Relaxed structures: P4/nmm SnO(001) on P-4m2 Ga2AsP(100) [zincblende (110)]

3 cells of SnO(001) on 2 of Ga2AsP(100), with [100] along [010]; the film is strained by +3.0% and −2.4% in the plane and +0.5% along its normal. The learned potential PET-MAD placed the film on the substrate, for up to three pairs of terminations. DFT then relaxed up to 6 Å on each side of the interface, with the rest of the substrate held and the rest of the film rigid, and the same atoms of each slab alone.

The strained slab of P4/nmm SnO(001) alone (30 O and 30 Sn atoms), relaxed in r2SCAN+rVV10:
60
Lattice="3.9122 0 0 0 11.1223 0 0 0 35.84" pbc="T T F"
Sn 3.904 0.002 7.107
Sn 3.904 3.71 7.107
Sn 3.904 7.417 7.106
O 1.948 0.002 8.21
O 1.947 3.71 8.209
O 1.948 7.417 8.209
O 3.905 1.856 8.309
O 3.903 5.564 8.309
O 3.904 9.27 8.309
Sn 1.949 1.856 9.409
Sn 1.947 5.564 9.409
Sn 1.948 9.271 9.409
Sn 3.907 0.001 11.997
Sn 3.907 3.708 11.997
Sn 3.907 7.415 11.997
O 1.952 0.001 13.101
O 1.952 3.708 13.101
O 1.952 7.416 13.101
O 3.908 1.854 13.19
O 3.908 5.562 13.19
O 3.908 9.269 13.19
Sn 1.951 1.855 14.294
Sn 1.951 5.562 14.294
Sn 1.951 9.27 14.294
Sn 3.907 0.001 16.792
Sn 3.907 3.708 16.792
Sn 3.907 7.415 16.792
O 1.952 0.001 17.896
O 1.952 3.708 17.896
O 1.952 7.416 17.896
O 3.908 1.854 17.986
O 3.908 5.562 17.986
O 3.908 9.269 17.986
Sn 1.951 1.855 19.09
Sn 1.951 5.562 19.09
Sn 1.951 9.27 19.09
Sn 3.907 0.001 21.588
Sn 3.907 3.708 21.588
Sn 3.907 7.415 21.588
O 1.952 0.001 22.692
O 1.952 3.708 22.692
O 1.952 7.416 22.692
O 3.908 1.854 22.782
O 3.908 5.562 22.782
O 3.908 9.269 22.782
Sn 1.951 1.855 23.885
Sn 1.951 5.562 23.885
Sn 1.951 9.27 23.885
Sn 3.902 0.004 26.505
Sn 3.902 3.711 26.505
Sn 3.902 7.418 26.505
O 1.945 0.007 27.604
O 1.945 3.714 27.604
O 1.945 7.421 27.604
O 3.902 1.857 27.704
O 3.902 5.565 27.704
O 3.902 9.272 27.704
Sn 1.947 1.86 28.811
Sn 1.947 5.567 28.811
Sn 1.947 9.274 28.811

The interface (12 As, 24 Ga, 30 O, 12 P and 30 Sn atoms), relaxed in r2SCAN+rVV10:
108
Lattice="3.9122 0 0 0 11.1223 0 0 0 60.48" pbc="T T F"
P 1.956 2.947 7.359
P 1.956 8.508 7.359
Ga 3.911 1.808 7.901
Ga 3.911 7.369 7.901
Ga 1.962 4.116 9.427
Ga 1.962 9.678 9.427
As 0.005 5.553 9.471
As 0.005 11.114 9.471
Ga 0.002 1.444 11.442
P 1.958 2.796 11.428
Ga 0.002 7.005 11.442
P 1.958 8.357 11.428
As 0 0 13.389
Ga 1.956 4.122 13.389
As 0 5.561 13.389
Ga 1.956 9.683 13.389
Ga 0 1.439 15.345
P 1.956 2.781 15.345
Ga 0 7 15.345
P 1.956 8.342 15.345
As 0 0 17.301
Ga 1.956 4.122 17.301
As 0 5.561 17.301
Ga 1.956 9.683 17.301
Ga 0 1.439 19.257
P 1.956 2.781 19.257
Ga 0 7 19.257
P 1.956 8.342 19.257
As 0 0 21.213
Ga 1.956 4.122 21.213
As 0 5.561 21.213
Ga 1.956 9.683 21.213
Ga 0 1.439 23.169
P 1.956 2.781 23.169
Ga 0 7 23.169
P 1.956 8.342 23.169
Ga 1.954 4.211 25.053
As 3.91 11.061 25.103
As 3.91 5.646 25.182
Ga 1.954 9.627 25.154
P 1.951 2.735 26.864
Ga 3.907 1.44 26.989
P 1.952 8.355 27.212
Ga 3.908 6.975 27.275
Ga 1.95 4.119 28.692
Ga 1.95 10.128 28.79
As 3.907 0.4 29.146
As 3.906 5.446 29.214
Sn 1.949 2.727 31.178
Sn 1.948 6.567 31.453
Sn 1.949 9.95 31.551
O 3.905 2.718 32.204
O 1.949 0.866 32.361
O 1.949 4.56 32.428
O 3.905 10.108 32.534
O 3.905 6.506 32.692
O 1.949 8.398 32.979
Sn 3.905 0.939 33.506
Sn 3.905 4.543 33.557
Sn 3.905 8.282 33.939
Sn 1.948 2.747 36.27
Sn 1.948 6.455 36.27
Sn 1.948 10.162 36.27
O 3.905 2.748 37.374
O 3.905 6.455 37.374
O 3.905 10.162 37.374
O 1.949 0.893 37.464
O 1.949 4.601 37.464
O 1.949 8.308 37.464
Sn 3.905 0.894 38.567
Sn 3.905 4.602 38.567
Sn 3.905 8.309 38.567
Sn 1.948 2.747 41.066
Sn 1.948 6.455 41.066
Sn 1.948 10.162 41.066
O 3.905 2.748 42.17
O 3.905 6.455 42.17
O 3.905 10.162 42.17
O 1.949 0.893 42.26
O 1.949 4.601 42.26
O 1.949 8.308 42.26
Sn 3.905 0.894 43.363
Sn 3.905 4.602 43.363
Sn 3.905 8.309 43.363
Sn 1.948 2.747 45.862
Sn 1.948 6.455 45.862
Sn 1.948 10.162 45.862
O 3.905 2.748 46.965
O 3.905 6.455 46.965
O 3.905 10.162 46.965
O 1.949 0.893 47.055
O 1.949 4.601 47.055
O 1.949 8.308 47.055
Sn 3.905 0.894 48.159
Sn 3.905 4.602 48.159
Sn 3.905 8.309 48.159
Sn 1.943 2.75 50.778
Sn 1.943 6.458 50.778
Sn 1.943 10.165 50.778
O 3.898 2.753 51.878
O 3.898 6.461 51.878
O 3.898 10.168 51.878
O 1.943 0.896 51.977
O 1.943 4.604 51.977
O 1.943 8.311 51.977
Sn 3.9 0.899 53.085
Sn 3.9 4.606 53.085
Sn 3.9 8.314 53.085
